Relaxed surfaces of PdAsSb (P213)

Miller indices refer to the conventional cell with roughly a = 6.2 Å. A slab's termination, or an adsorbate's site, needn't be the most stable one. Unless it was free, the lattice is the bulk crystal's, which may come from another functional.

A (100) slab (8 As, 8 Pd and 8 Sb atoms), relaxed in r2SCAN:
24
Lattice="6.2799 0 0 0 6.2799 0 0 0 25.2432" pbc="T T F"
Sb 0.901 5.152 7.297
As 2.272 1.99 7.528
Pd 3.22 6.113 8.075
Pd 0.105 2.873 8.318
As 5.544 0.554 8.564
Sb 3.938 3.711 8.637
Sb 2.341 1.054 10.307
As 0.836 4.216 10.32
Pd 6.201 0.166 10.997
Pd 3.128 3.443 11.168
Sb 5.569 2.638 11.762
As 3.905 5.763 11.775
As 2.375 2.623 13.468
Sb 0.711 5.778 13.481
Pd 3.152 0.303 14.075
Pd 0.079 3.306 14.246
As 5.444 1.076 14.923
Sb 3.939 4.194 14.936
Sb 2.342 0.571 16.607
As 0.736 3.694 16.679
Pd 6.175 6.013 16.925
Pd 3.06 2.973 17.168
As 4.008 5.13 17.716
Sb 5.379 2.012 17.946

A (110) slab (12 As, 12 Pd and 12 Sb atoms), relaxed in r2SCAN:
36
Lattice="6.2799 0 0 0 8.8811 0 0 0 27.5007" pbc="T T F"
Sb 0.836 1.377 7.264
Sb 5.426 5.616 8.115
As 0.833 7.747 8.331
Pd 3.125 2.168 8.371
Pd 3.064 6.626 8.523
As 5.501 2.191 9.212
As 2.3 4.359 9.178
Pd 0.041 4.374 10.331
As 3.992 7.798 10.42
Pd 6.247 8.876 10.435
Sb 2.403 0.993 10.536
Sb 3.846 4.434 11.366
Sb 0.755 6.618 11.577
As 0.794 3.328 12.607
Pd 3.204 6.724 12.613
Sb 5.556 1.193 12.687
Pd 3.114 2.243 12.745
As 5.514 6.659 13.722
As 2.374 0.002 13.779
Pd 6.254 4.418 14.755
Sb 2.416 5.468 14.813
As 3.934 3.333 14.894
Pd 0.064 8.818 14.888
Sb 3.895 0.043 15.924
Sb 0.706 2.227 16.135
Sb 5.543 5.668 16.965
Pd 3.107 6.666 17.066
As 0.852 7.744 17.081
Pd 3.181 2.287 17.17
As 5.44 2.302 18.323
As 2.361 4.47 18.289
Pd 6.204 0.035 18.978
Pd 6.265 4.493 19.13
As 3.972 7.795 19.17
Sb 2.286 1.045 19.386
Sb 3.976 5.284 20.237

A (210) slab (16 As, 16 Pd and 16 Sb atoms), relaxed in r2SCAN:
48
Lattice="6.2799 0 0 0 14.0423 0 0 0 27.5244" pbc="T T F"
Sb 0.7 1.151 7.484
Pd 3.128 0.307 8.465
As 5.498 13.746 9.132
Sb 5.634 3.24 9.197
As 4.177 10.231 9.447
Pd 0.034 11.383 9.61
Pd 3.127 4.074 9.782
Sb 2.484 12.232 9.846
As 0.999 5.226 9.941
Sb 0.988 8.916 9.891
As 2.188 1.863 10.025
Pd 6.225 1.355 11.017
Pd 3.28 8.66 11.142
As 5.613 8.053 11.796
Sb 3.802 1.108 11.999
As 3.919 4.641 12.022
Sb 5.351 11.581 12.05
Pd 6.263 5.645 12.244
Pd 2.955 12.681 12.459
Sb 2.421 6.67 12.696
As 2.198 10.232 12.721
As 0.625 13.627 12.686
Sb 0.659 3.179 12.838
Pd 6.247 9.694 13.719
Pd 3.107 2.944 13.806
Sb 3.799 9.459 14.686
As 5.338 2.406 14.803
Sb 5.561 5.968 14.829
As 3.765 13.053 14.838
Pd 6.095 14 15.065
Pd 3.123 6.993 15.28
Sb 2.211 1.057 15.474
As 0.78 7.997 15.503
Sb 0.662 11.53 15.525
As 2.473 4.585 15.728
Pd 0.14 3.978 16.382
Pd 3.085 11.283 16.508
As 5.328 10.775 17.499
Sb 4.128 3.722 17.633
As 4.139 7.412 17.583
Sb 5.624 0.406 17.679
Pd 6.267 8.564 17.742
Pd 3.174 1.255 17.914
As 1.037 2.407 18.077
Sb 2.494 9.398 18.328
As 2.358 12.934 18.392
Pd 6.268 12.331 19.059
Sb 3.839 11.487 20.04

A (111) slab (24 As, 24 Pd and 24 Sb atoms), relaxed in r2SCAN with the first 30 atoms held:
72
Lattice="8.8811 0 0 0 15.3826 0 0 0 25.1571" pbc="T T F"
Sb 1.06 3.176 10.766
Sb 6.661 5.186 10.766
Sb 1.161 7.021 10.766
Sb 5.5 10.867 10.766
Sb 2.22 12.877 10.766
Sb 5.601 14.712 10.766
As 7.79 1.934 11.644
As 3.312 5.779 11.644
As 6.661 7.67 11.644
As 3.349 9.625 11.644
As 7.752 13.471 11.644
As 2.22 15.361 11.644
Sb 4.441 2.564 12.496
Sb 0 10.255 12.496
Pd 0 0 12.912
Pd 4.441 7.691 12.912
Pd 6.742 3.799 13.044
Pd 2.22 3.939 13.044
Pd 8.8 7.645 13.044
Pd 2.301 11.49 13.044
Pd 6.661 11.63 13.044
Pd 4.36 15.336 13.044
As 0 5.128 13.487
As 4.441 12.819 13.487
Sb 6.661 0.058 14.391
Sb 1.161 1.894 14.391
Sb 5.5 5.739 14.391
Sb 2.22 7.75 14.391
Sb 5.601 9.585 14.391
Sb 1.06 13.431 14.391
Sb 1.352 13.421 6.987
Sb 1.427 2.462 7.231
Sb 6.096 15.333 7.186
As 7.856 3.232 8.028
As 6.616 12.867 8.065
As 3.472 14.801 8.1
As 2.17 4.891 8.219
As 6.5 6.543 8.306
As 2.51 11.403 8.431
Sb 4.14 7.776 8.534
Sb 0.066 0.015 8.765
Pd 4.457 12.803 9.323
Pd 6.674 1.367 9.409
Pd 8.866 5.115 9.356
Pd 4.367 5.178 9.408
Pd 8.812 12.744 9.418
Pd 2.369 1.264 9.458
Pd 6.565 8.783 9.491
Pd 2.087 9.175 9.557
As 4.498 2.624 9.796
As 8.647 10.164 9.803
As 3.354 4.441 15.198
As 2.219 10.259 15.187
As 3.291 0.596 15.295
As 6.625 2.542 15.287
As 7.791 8.44 15.309
As 7.785 12.203 15.301
Sb 8.782 5.198 16.21
Sb 4.568 12.849 16.223
Pd 4.382 2.539 16.423
Pd 0.108 10.334 16.366
Pd 6.553 6.715 16.535
Pd 8.759 2.483 16.627
Pd 2.409 6.246 16.56
Pd 4.223 10.157 16.567
Pd 2.246 14.139 16.593
Pd 6.909 14.165 16.63
As 4.366 7.716 17.09
As 0.144 0.012 17.323
Sb 2.149 3.596 17.617
Sb 2.136 11.663 17.672
Sb 6.584 1.163 17.807
